Relaxed structures from a DFT study of these cases:
- an O vacancy near the interface of amorphous Al2O3 on amorphous InGaZn4O7
- an O vacancy with added H near the interface of amorphous Al2O3 on amorphous InGaZn4O7

They can include metastable forms and reference structures, such as a clean host or a free molecule. Learned potentials proposed many of the starting structures, and made any amorphous part.

A periodic cell (Al52Ga11HIn11O154Zn44, charge +3), relaxed in HSE06:
273
Lattice="11 0 0 0 11 0 0 0 25.5228" pbc="T T T"
Al 3.62 1.365 0.018
Zn 3.546 4.381 0.045
Zn 0.559 1.356 0.184
O 5.497 3.883 0.168
O 8.568 7.768 0.197
Al 10.7 4.587 0.352
Zn 2.234 7.008 0.402
Zn 10.52 7.91 0.442
Zn 5.095 8.668 0.411
Ga 6.634 0.507 0.512
O 6.992 9.738 0.593
In 7.583 5.839 0.691
O 3.203 8.865 0.779
Zn 8.614 2.32 1.4
O 2.995 5.612 1.417
O 6.025 7.214 1.432
O 3.931 1.899 1.677
O 10.428 1.575 1.814
O 6.862 1.38 2.109
O 7.764 3.997 2.065
O 10.868 4.479 2.138
O 0.885 7.605 2.094
In 7.744 8.457 2.129
In 5.719 3.206 2.246
Zn 4.465 6.528 2.356
Zn 1.368 5.697 2.567
O 8.682 6.603 2.579
Zn 2.374 8.912 2.609
Zn 10.683 10.905 2.745
Ga 3.059 0.98 3.027
O 9.538 9.36 2.952
O 1.672 10.705 3.011
Zn 0.334 2.788 3.159
O 4.894 4.889 3.288
Zn 10.486 7.685 3.507
In 8.943 4.821 3.633
O 3.807 7.92 3.602
O 6.962 9.59 3.651
O 4.395 0.015 3.822
Zn 6.312 0.636 3.835
O 2.172 2.437 3.827
O 5.49 2.54 4.36
O 1.97 5.459 4.438
Zn 5.273 8.968 4.421
In 3.473 3.864 4.581
Ga 8.656 10.013 4.595
O 10.207 3.394 4.703
O 10.29 0.171 4.761
Zn 5.772 5.748 4.804
O 0.955 8.409 4.832
O 9.965 6.331 5.03
Zn 2.626 7.304 5.045
Zn 1.084 10.367 5.028
O 7.676 0.434 5.338
O 7.583 5.016 5.274
O 6.371 7.384 5.55
Zn 4.267 0.509 5.699
In 0.392 4.851 5.714
O 8.937 8.655 5.819
Zn 9.401 1.568 5.866
Ga 8.147 6.873 5.884
In 6.432 3.251 6.145
O 4.641 4.666 6.054
O 2.4 0.226 6.186
O 5.055 9.755 6.197
In 10.789 7.99 6.543
O 1.771 3.591 6.696
O 3.271 7.713 6.814
Zn 1.458 1.689 6.873
Zn 6.63 10.791 6.873
O 5.38 1.469 7.028
O 8.166 2.451 7.115
Zn 5.318 8.108 7.179
O 0.561 6.184 7.399
Zn 2.809 9.591 7.39
O 10.697 1.461 7.569
O 0.816 9.358 7.627
O 8.686 6.875 7.726
Zn 4.666 5.135 7.923
O 6.223 4.035 8.19
Zn 2.31 6.83 8.196
O 6.78 9.678 8.443
Zn 4.192 1.198 8.538
Zn 9.669 2.839 8.466
Ga 1.931 3.835 8.53
O 5.585 6.769 8.536
Zn 0.055 10.822 8.576
Zn 6.931 2.3 8.697
Zn 7.281 5.64 8.728
Zn 10.241 5.744 8.868
O 3.831 10.321 8.913
O 2.584 2.176 8.988
O 3.101 5.128 9.087
In 8.3 8.478 9.096
O 8.788 4.476 9.223
O 0.381 4.033 9.459
O 9.506 10.088 9.657
O 5.658 1.405 9.91
O 2.434 7.705 9.866
Zn 5.685 10.248 10.038
O 8.55 2.033 10.069
O 1.137 10.975 10.24
O 10.424 7.084 10.265
O 7.534 7.079 10.434
Zn 5.542 7.313 10.387
In 2.837 9.645 10.647
Ga 8.522 0.321 10.718
Ga 8.391 3.739 10.9
In 2.077 1.71 10.966
Zn 3.512 5.177 11.044
Ga 1.077 7.269 10.959
O 4.739 8.876 11.222
Zn 10.781 9.93 11.278
O 7.154 10.365 11.344
Ga 5.423 2.462 11.356
O 6.634 3.868 11.377
Zn 0.327 4.409 11.395
O 3.772 3.293 11.66
Zn 8.986 6.911 11.744
O 9.499 4.895 11.833
O 3.369 0.368 11.854
O 1.688 5.788 12.01
O 4.905 6.171 11.966
O 1.182 8.782 11.993
O 9.697 0.289 12.151
O 0.662 2.645 12.176
Zn 6.416 5.279 12.745
O 9.352 8.528 12.77
Zn 4.75 7.946 12.938
Ga 10.156 1.799 13.015
Zn 7.754 9.611 13.011
O 5.621 1.571 13.057
O 8.535 2.708 13.124
Al 4.053 0.66 13.421
Zn 0.042 8.645 13.626
Zn 4.167 3.485 13.7
Zn 9.17 4.651 13.76
O 7.886 6.089 13.771
Al 2.007 6.167 13.762
O 3.1 7.574 13.993
Ga 7.05 2.214 14.11
O 6.335 8.396 14.091
Zn 1.456 2.789 14.192
O 3.193 1.892 14.279
O 6.124 3.941 14.306
O 4.207 10.113 14.304
O 2.706 4.65 14.408
O 0.029 1.418 14.522
O 10.782 4.094 14.492
O 0.544 6.865 14.494
O 7.167 10.764 14.577
O 1.177 9.833 14.667
Al 2.778 9.119 14.877
Al 7.395 7.277 15.01
Al 5.753 9.835 15.238
Al 0.274 0.074 15.553
H 3.605 6.745 15.55
O 7.756 1.919 15.848
O 8.964 7.76 15.924
O 9.623 10.436 15.945
Al 8.034 0.205 16.035
Al 6.149 4.592 16.005
Al 10.642 7.016 15.953
O 6.339 6.361 16.12
Al 10.858 3.927 16.194
O 1.552 3.317 16.349
O 4.691 3.49 16.343
Al 3.058 4.318 16.261
O 3.553 6.079 16.253
O 3.063 8.819 16.524
O 5.381 0.237 16.567
O 6.388 8.899 16.658
O 10.296 5.544 16.792
O 7.638 4.26 16.899
O 0.862 0.589 17.045
O 0.232 8.32 17.022
Al 9.61 9.075 17.058
Al 4.9 1.853 17.186
O 9.917 3.022 17.303
Al 8.064 2.602 17.529
Al 1.615 1.998 17.599
Al 8.771 5.343 17.72
Al 6.346 7.417 17.786
Al 1.87 8.778 17.761
O 7.727 10.946 17.773
O 3.313 1.558 17.937
Al 3.477 6.272 17.986
Al 6.057 10.237 17.992
O 2.984 4.61 18.08
O 6.261 2.458 18.206
O 7.794 6.599 18.451
O 5.087 6.404 18.572
O 2.309 7.307 18.637
O 9.466 9.467 18.746
O 2.152 10.092 18.876
O 1.109 2.879 19.034
O 5.835 8.771 19.018
O 8.83 1.9 19.051
Al 10.242 3.056 19.191
O 5.114 0.178 19.326
Al 8.941 0.158 19.304
Al 3.333 0.353 19.277
O 9.2 4.573 19.252
Al 2.495 4.095 19.734
Al 5.821 3.091 19.777
O 1.092 5.334 20.083
Al 9.963 8.545 20.137
O 4.025 3.069 20.162
O 6.525 4.681 20.151
O 0.679 8.447 20.222
O 10.655 0.291 20.296
Al 8.168 5.628 20.258
Al 5.245 5.876 20.261
Al 1.9 7.038 20.378
O 9.219 7.061 20.486
Al 1.158 10.19 20.465
O 3.571 5.554 20.628
Al 5.011 8.621 20.591
O 7.759 10.797 20.589
O 2.462 0.436 20.818
Al 6.119 0.326 20.912
O 10.505 3.044 21.006
O 3.288 8.313 20.978
O 6.001 2.06 21.183
O 5.886 7.178 21.233
Al 0.495 4.428 21.452
Al 10.745 1.439 21.728
O 9.515 9.213 21.707
O 5.287 9.966 21.659
Al 4.374 2.598 21.894
O 2.146 3.813 21.945
O 8.389 5.576 22.086
O 1.819 6.649 22.152
Al 9.014 7.325 22.248
Al 8.402 10.498 22.282
O 0.926 10.133 22.389
Al 3.26 5.339 22.513
Al 2.362 0.339 22.608
O 9.224 1.141 22.555
O 4.005 1.127 22.774
O 4.727 4.096 22.806
Al 2.979 8.066 22.767
O 1.093 1.655 22.937
O 6.827 0.315 22.997
O 10.766 4.84 23.004
O 4.212 6.817 23.146
Al 5.972 7.242 23.147
O 7.624 7.965 23.055
O 10.443 7.514 23.293
O 7.543 3.399 23.417
Al 8.947 4.592 23.398
Al 10.615 9.333 23.41
Al 5.064 10.544 23.405
O 3.251 9.843 23.477
Al 7.875 1.676 23.558
Al 0.818 6.37 23.685
Al 1.645 3.281 23.751
O 8.966 9.97 23.944
Al 6.035 4.238 24.029
O 2.265 5.072 24.057
O 5.73 8.872 24.112
O 6.537 5.893 24.244
O 1.947 7.866 24.233
Al 7.708 8.907 24.597
O 3.041 2.743 24.701
Al 2.123 9.583 25.007
O 5.041 0.406 25.092
O 0.414 3.181 25.099
O 0.308 9.54 25.107
O 9.076 4.736 25.167
O 7.993 1.485 25.274
O 0.353 6.155 25.441
O 2.175 0.341 25.461

A periodic cell (Al52Ga11HIn11O154Zn44, charge +1), relaxed in HSE06:
273
Lattice="11 0 0 0 11 0 0 0 25.5228" pbc="T T T"
Al 3.623 1.347 0.035
Zn 3.575 4.386 0.038
Zn 0.559 1.339 0.18
O 5.522 3.881 0.158
O 8.569 7.764 0.169
Al 10.694 4.586 0.332
Zn 2.249 6.973 0.36
Zn 10.524 7.91 0.415
Zn 5.098 8.642 0.37
Ga 6.646 0.499 0.495
O 7.004 9.73 0.57
In 7.583 5.83 0.659
O 3.208 8.842 0.768
Zn 8.626 2.297 1.402
O 3.006 5.611 1.42
O 6.024 7.205 1.413
O 3.968 1.866 1.69
O 10.439 1.557 1.822
O 6.877 1.361 2.1
O 7.783 3.98 2.053
O 10.876 4.479 2.116
O 0.881 7.603 2.088
In 7.754 8.453 2.107
In 5.737 3.196 2.25
Zn 4.474 6.525 2.364
O 8.67 6.59 2.548
Zn 1.373 5.7 2.563
Zn 2.38 8.899 2.603
Zn 10.71 10.899 2.781
O 9.545 9.356 2.95
Ga 3.07 0.964 3.041
O 1.687 10.686 3.044
Zn 0.344 2.794 3.151
O 4.897 4.878 3.291
Zn 10.5 7.69 3.522
In 8.951 4.823 3.628
O 3.813 7.915 3.61
O 6.97 9.58 3.637
O 4.409 0.014 3.844
Zn 6.32 0.638 3.847
O 2.187 2.442 3.799
O 5.541 2.541 4.357
O 1.976 5.458 4.436
Zn 5.297 8.945 4.437
In 3.469 3.857 4.6
Ga 8.653 10.001 4.596
O 10.224 3.4 4.687
O 10.29 0.157 4.782
Zn 5.778 5.723 4.817
O 0.949 8.39 4.851
O 9.972 6.315 5.016
Zn 2.629 7.307 5.062
Zn 1.068 10.343 5.111
O 7.594 5.009 5.273
O 7.681 0.419 5.354
O 6.369 7.367 5.559
Zn 4.27 0.477 5.727
In 0.403 4.835 5.723
O 8.937 8.632 5.801
Zn 9.418 1.532 5.931
Ga 8.145 6.854 5.901
O 4.647 4.649 6.063
O 2.412 0.219 6.212
In 6.452 3.225 6.171
O 5.091 9.743 6.2
In 10.774 7.963 6.57
O 1.805 3.572 6.682
O 3.268 7.72 6.833
Zn 6.64 10.8 6.909
O 5.379 1.46 7.031
Zn 1.489 1.662 6.98
O 8.189 2.454 7.142
Zn 5.34 8.123 7.218
O 0.568 6.169 7.399
Zn 2.786 9.58 7.448
O 10.703 1.459 7.609
O 0.777 9.421 7.562
O 8.72 6.88 7.732
Zn 4.686 5.134 7.936
O 6.246 4.046 8.181
Zn 2.324 6.797 8.21
Zn 9.687 2.854 8.537
Ga 1.962 3.822 8.525
O 5.593 6.761 8.545
O 6.784 9.648 8.451
Zn 4.224 1.192 8.574
Zn 0.06 10.823 8.654
Zn 6.978 2.366 8.789
Zn 7.299 5.629 8.827
Zn 10.219 5.727 8.898
O 3.846 10.309 8.933
O 2.58 2.148 8.982
O 3.12 5.114 9.101
In 8.347 8.503 9.126
O 8.778 4.466 9.347
O 0.379 4.025 9.393
O 9.518 10.119 9.705
O 2.392 7.742 9.839
O 5.671 1.415 9.939
O 8.547 2.041 10.08
Zn 5.706 10.242 10.074
O 10.425 7.125 10.23
O 1.178 10.97 10.284
O 7.54 7.1 10.422
Zn 5.544 7.309 10.398
In 2.857 9.625 10.694
Ga 8.556 0.362 10.799
In 2.143 1.692 11.027
Ga 1.068 7.287 10.975
Ga 8.419 3.681 11.095
Zn 3.528 5.127 11.103
Zn 0.378 4.383 11.333
O 4.76 8.858 11.255
Ga 5.435 2.451 11.414
O 6.608 3.894 11.365
Zn 10.788 9.99 11.406
O 7.172 10.38 11.363
O 3.759 3.238 11.666
Zn 8.988 6.954 11.728
O 9.598 4.937 11.844
O 3.465 0.323 11.867
O 4.938 6.157 11.945
O 1.711 5.77 11.955
O 1.188 8.787 12.024
O 9.757 0.422 12.176
O 0.717 2.671 12.169
O 9.404 8.629 12.682
Zn 6.466 5.309 12.768
O 8.458 2.68 12.929
Zn 4.75 7.87 12.981
Zn 7.759 9.608 13.024
O 5.647 1.599 13.136
Ga 10.169 1.957 13.128
Al 4.113 0.56 13.463
O 8.001 6.209 13.638
Zn 0.041 8.57 13.677
Zn 4.205 3.386 13.839
Zn 9.596 5.163 13.796
Al 1.98 6.091 13.758
O 3.006 7.517 13.881
Ga 7.073 2.434 14.123
O 6.354 8.327 14.118
Zn 1.519 2.686 14.201
O 0.301 6.642 14.248
O 3.202 1.759 14.274
O 6.098 4.077 14.319
O 2.622 4.543 14.341
O 0.194 1.202 14.399
O 10.562 3.705 14.43
O 4.213 9.993 14.38
O 7.21 10.646 14.612
O 1.237 9.607 14.853
Al 7.581 7.305 14.982
Al 2.85 8.893 14.963
Al 5.806 9.759 15.267
Al 0.35 10.979 15.565
O 7.773 1.903 15.77
O 9.137 7.758 15.839
Al 8.111 0.199 15.986
O 4.263 5.699 16.035
Al 10.995 6.789 16.031
O 9.686 10.407 15.955
Al 5.861 4.782 16.05
O 4.589 3.249 16.193
Al 10.764 3.785 16.15
Al 3.058 4.317 16.19
H 1.545 6.069 16.248
O 6.753 6.393 16.213
O 1.503 3.265 16.294
O 5.331 0.148 16.574
O 10.054 5.399 16.579
O 3.142 8.325 16.595
O 6.452 8.913 16.707
O 7.37 4.161 16.974
Al 9.706 8.982 16.997
O 0.878 0.546 17.058
Al 4.842 1.773 17.129
O 0.303 8.216 17.097
O 9.838 2.876 17.266
Al 7.943 2.53 17.536
Al 3.551 6.487 17.489
Al 1.601 1.985 17.561
Al 8.543 5.325 17.575
O 7.74 0.051 17.735
Al 6.429 7.455 17.8
O 3.277 1.524 17.942
O 3.001 4.756 17.928
Al 1.897 8.622 17.856
Al 6.099 10.254 17.997
O 6.162 2.34 18.217
O 5.057 6.519 18.457
O 7.794 6.597 18.551
O 2.436 7.192 18.662
O 9.445 9.439 18.684
O 2.219 10.029 18.825
O 1.085 2.941 18.942
O 8.769 1.915 19.114
Al 10.186 3.069 19.128
O 9.166 4.574 19.12
O 5.944 8.809 19.061
O 5.096 0.137 19.333
Al 8.934 0.157 19.259
Al 3.335 0.324 19.25
Al 2.494 4.189 19.507
Al 5.745 3.103 19.731
O 3.945 3.126 20.093
O 6.465 4.693 20.072
O 1.131 5.295 20.09
Al 5.201 5.925 20.118
O 0.723 8.416 20.13
Al 9.994 8.515 20.071
Al 8.183 5.631 20.169
O 10.668 0.258 20.254
Al 2.023 6.959 20.359
Al 1.176 10.147 20.417
O 9.315 7.012 20.469
O 3.57 5.582 20.645
Al 5.034 8.645 20.577
O 7.745 10.803 20.56
O 2.443 0.418 20.778
Al 6.102 0.354 20.888
O 10.53 3.025 20.957
O 3.308 8.336 20.986
O 5.893 2.078 21.153
O 5.86 7.167 21.197
Al 0.569 4.354 21.437
Al 10.746 1.42 21.675
O 9.523 9.195 21.651
O 5.29 9.986 21.662
Al 4.242 2.643 21.845
O 2.196 3.755 22.04
O 8.382 5.553 22.031
O 1.837 6.641 22.149
Al 9.028 7.301 22.198
Al 8.402 10.486 22.23
O 0.943 10.083 22.346
O 9.232 1.125 22.52
Al 3.286 5.337 22.518
Al 2.349 0.321 22.572
O 3.954 1.151 22.759
O 4.716 4.088 22.815
Al 2.982 8.07 22.756
O 1.07 1.617 22.932
O 6.832 0.33 22.977
O 10.79 4.815 22.969
O 7.634 7.939 23.012
Al 5.978 7.222 23.093
O 4.216 6.828 23.164
Al 8.959 4.585 23.346
O 10.441 7.498 23.271
O 7.56 3.384 23.397
Al 10.616 9.315 23.366
Al 5.063 10.566 23.385
Al 7.898 1.663 23.54
O 3.251 9.852 23.483
Al 0.821 6.358 23.657
Al 1.65 3.265 23.772
O 8.962 9.952 23.893
Al 6.046 4.219 23.998
O 2.28 5.087 24.085
O 5.754 8.872 24.085
O 6.542 5.88 24.213
O 1.94 7.872 24.22
Al 7.703 8.893 24.554
O 3.018 2.733 24.758
Al 2.122 9.575 25.003
O 5.05 0.413 25.075
O 0.395 3.165 25.093
O 9.081 4.744 25.124
O 0.301 9.546 25.073
O 8.014 1.472 25.262
O 0.35 6.154 25.421
O 2.179 0.32 25.513

A periodic cell (Al52Ga11HIn11O154Zn44, charge +2, net moment 1 μB), relaxed in HSE06:
273
Lattice="11 0 0 0 11 0 0 0 25.5228" pbc="T T T"
O 2.179 0.318 0.01
Al 3.617 1.35 0.028
Zn 3.566 4.382 0.035
Zn 0.552 1.337 0.149
O 5.507 3.877 0.151
O 8.57 7.785 0.199
Al 10.684 4.598 0.336
Zn 2.288 6.944 0.305
Zn 10.536 7.921 0.415
Zn 5.1 8.663 0.378
Ga 6.648 0.516 0.487
O 7.002 9.747 0.594
In 7.586 5.868 0.658
O 3.206 8.829 0.762
Zn 8.625 2.322 1.384
O 3.002 5.611 1.428
O 6.036 7.239 1.45
O 3.964 1.869 1.686
O 10.434 1.567 1.811
O 7.777 4.011 2.045
O 6.88 1.383 2.096
O 10.846 4.493 2.134
O 0.857 7.62 2.101
In 7.754 8.497 2.139
In 5.728 3.209 2.213
Zn 4.47 6.537 2.357
Zn 1.352 5.732 2.545
O 8.676 6.638 2.611
Zn 2.372 8.887 2.581
Zn 10.709 10.9 2.741
Ga 3.062 0.961 3.022
O 9.536 9.384 2.978
O 1.679 10.678 3.04
Zn 0.344 2.8 3.123
O 4.899 4.885 3.282
Zn 10.465 7.686 3.519
In 8.938 4.828 3.628
O 3.811 7.919 3.614
O 6.992 9.668 3.7
Zn 6.29 0.643 3.819
O 2.17 2.435 3.785
O 4.387 10.989 3.833
O 5.472 2.518 4.305
O 1.955 5.459 4.427
Zn 5.292 8.951 4.431
In 3.445 3.872 4.547
Ga 8.688 10.045 4.643
O 10.222 3.367 4.715
O 10.302 0.174 4.775
Zn 5.78 5.73 4.801
O 0.929 8.377 4.864
O 9.953 6.292 5.051
Zn 2.62 7.311 5.059
Zn 1.084 10.329 5.064
O 7.575 4.966 5.273
O 7.689 0.499 5.433
O 6.385 7.364 5.54
Zn 4.233 0.445 5.715
In 0.408 4.835 5.735
Zn 9.601 1.661 5.841
O 8.941 8.647 5.82
Ga 8.154 6.849 5.895
O 4.617 4.644 6.044
In 6.329 3.204 6.097
O 2.384 0.189 6.221
O 5.093 9.732 6.199
In 10.774 7.955 6.588
O 1.787 3.561 6.698
O 3.276 7.708 6.83
Zn 6.604 10.795 6.933
O 5.326 1.456 7.007
Zn 1.534 1.644 7.043
O 8.07 2.275 6.981
Zn 5.345 8.109 7.213
O 0.577 6.155 7.42
Zn 2.773 9.558 7.46
O 10.691 1.486 7.612
O 0.775 9.389 7.607
O 8.727 6.87 7.729
Zn 4.729 5.124 7.92
O 6.331 4.028 8.094
Zn 2.342 6.787 8.214
Ga 2.01 3.828 8.528
O 5.628 6.737 8.53
O 6.773 9.63 8.457
Zn 4.226 1.167 8.582
Zn 0.053 10.801 8.657
Zn 6.989 2.392 8.822
Zn 9.928 2.812 8.764
Zn 7.351 5.623 8.804
Zn 10.238 5.721 8.91
O 3.848 10.29 8.932
O 2.573 2.124 8.956
O 3.172 5.106 9.094
In 8.347 8.495 9.123
O 8.825 4.39 9.287
O 0.447 4.013 9.451
O 9.511 10.112 9.702
O 2.402 7.723 9.845
O 5.681 1.42 9.927
O 8.557 2.017 10.051
Zn 5.701 10.22 10.085
O 10.432 7.107 10.243
O 1.177 10.979 10.278
O 7.558 7.062 10.4
Zn 5.556 7.282 10.392
In 2.858 9.613 10.695
Ga 8.551 0.341 10.808
In 2.155 1.689 11.035
Ga 1.075 7.282 10.984
Ga 8.417 3.661 11.109
Zn 3.535 5.122 11.121
O 4.765 8.832 11.245
O 6.604 3.891 11.318
Ga 5.423 2.445 11.415
Zn 0.403 4.391 11.4
Zn 10.795 9.997 11.418
O 7.164 10.373 11.37
O 3.745 3.222 11.632
Zn 8.987 6.96 11.737
O 3.489 0.311 11.845
O 9.593 4.921 11.826
O 4.952 6.148 11.945
O 1.727 5.772 11.968
O 1.196 8.791 12.02
O 9.766 0.435 12.163
O 0.72 2.659 12.176
O 9.412 8.642 12.67
Zn 6.475 5.295 12.765
O 8.443 2.66 12.9
Zn 4.756 7.862 12.985
Zn 7.754 9.6 13.037
O 5.644 1.602 13.13
Ga 10.167 1.963 13.142
Al 4.12 0.542 13.452
O 8.009 6.215 13.621
Zn 0.042 8.569 13.679
Zn 9.61 5.179 13.794
Al 1.987 6.086 13.78
Zn 4.221 3.359 13.899
O 3.01 7.513 13.883
Ga 7.077 2.422 14.124
O 6.365 8.33 14.114
Zn 1.522 2.665 14.212
O 0.292 6.631 14.234
O 3.197 1.734 14.254
O 6.112 4.073 14.315
O 2.624 4.527 14.338
O 0.19 1.19 14.401
O 10.533 3.684 14.418
O 4.22 9.982 14.374
O 7.206 10.658 14.608
O 1.238 9.6 14.852
Al 7.586 7.303 14.98
Al 2.854 8.889 14.967
Al 5.809 9.762 15.271
Al 0.347 10.968 15.569
O 7.781 1.905 15.764
O 9.148 7.75 15.83
Al 8.113 0.199 15.987
O 4.264 5.692 16.034
Al 10.986 6.787 16.026
O 9.681 10.396 15.953
Al 10.749 3.769 16.142
Al 5.867 4.785 16.052
O 4.579 3.238 16.171
Al 3.049 4.319 16.192
H 1.549 6.072 16.219
O 6.751 6.395 16.204
O 1.492 3.26 16.286
O 5.328 0.145 16.573
O 10.053 5.389 16.566
O 3.146 8.324 16.598
O 6.474 8.919 16.705
O 7.369 4.16 16.974
Al 9.704 8.975 17.001
O 0.873 0.542 17.059
Al 4.835 1.77 17.129
O 0.303 8.211 17.096
O 9.831 2.868 17.27
Al 7.937 2.524 17.542
Al 3.557 6.488 17.491
Al 1.593 1.984 17.563
Al 8.548 5.32 17.576
O 7.738 0.071 17.736
Al 6.433 7.458 17.801
O 3.271 1.527 17.941
O 2.998 4.756 17.925
Al 1.896 8.621 17.858
Al 6.102 10.26 18
O 6.151 2.348 18.213
O 5.062 6.517 18.456
O 7.801 6.599 18.543
O 2.436 7.19 18.661
O 9.437 9.442 18.684
O 2.218 10.03 18.826
O 1.08 2.944 18.941
O 8.761 1.923 19.126
Al 10.182 3.071 19.133
O 9.171 4.579 19.122
O 5.939 8.812 19.057
O 5.094 0.141 19.332
Al 8.933 0.164 19.264
Al 3.332 0.328 19.251
Al 2.489 4.19 19.504
Al 5.741 3.11 19.732
O 3.939 3.133 20.095
O 6.465 4.7 20.074
O 1.13 5.297 20.089
Al 5.201 5.931 20.122
O 0.718 8.419 20.128
Al 9.988 8.522 20.074
Al 8.182 5.635 20.169
O 10.664 0.26 20.255
Al 2.02 6.961 20.358
Al 1.174 10.15 20.415
O 9.306 7.02 20.474
O 3.569 5.591 20.648
Al 5.03 8.652 20.576
O 7.741 10.805 20.562
O 2.438 0.425 20.778
Al 6.098 0.36 20.886
O 10.531 3.029 20.961
O 3.302 8.344 20.984
O 5.888 2.084 21.155
O 5.856 7.176 21.203
Al 0.567 4.36 21.438
Al 10.742 1.423 21.677
O 9.518 9.2 21.658
O 5.287 9.993 21.663
Al 4.238 2.651 21.847
O 8.377 5.56 22.036
O 2.191 3.764 22.051
O 1.83 6.645 22.149
Al 9.02 7.308 22.202
Al 8.396 10.493 22.233
O 0.941 10.086 22.348
O 9.228 1.131 22.52
Al 3.283 5.348 22.518
Al 2.345 0.327 22.57
O 3.949 1.159 22.765
O 4.712 4.098 22.819
Al 2.972 8.082 22.75
O 1.061 1.619 22.944
O 6.827 0.34 22.981
O 10.79 4.82 22.975
O 7.632 7.939 23.031
Al 5.971 7.236 23.1
O 4.208 6.844 23.171
Al 8.959 4.594 23.348
O 10.43 7.504 23.282
O 7.558 3.398 23.402
Al 10.61 9.323 23.366
Al 5.06 10.576 23.384
Al 7.892 1.675 23.533
O 3.249 9.86 23.487
Al 0.808 6.365 23.653
Al 1.637 3.275 23.774
O 8.956 9.96 23.9
Al 6.043 4.232 23.998
O 2.281 5.104 24.095
O 5.759 8.887 24.098
O 6.524 5.895 24.236
O 1.924 7.886 24.212
Al 7.703 8.902 24.566
O 3 2.735 24.761
Al 2.118 9.58 25.002
O 5.048 0.419 25.078
O 0.386 3.176 25.102
O 9.075 4.765 25.129
O 0.296 9.563 25.076
O 8.014 1.487 25.256
O 0.355 6.16 25.431
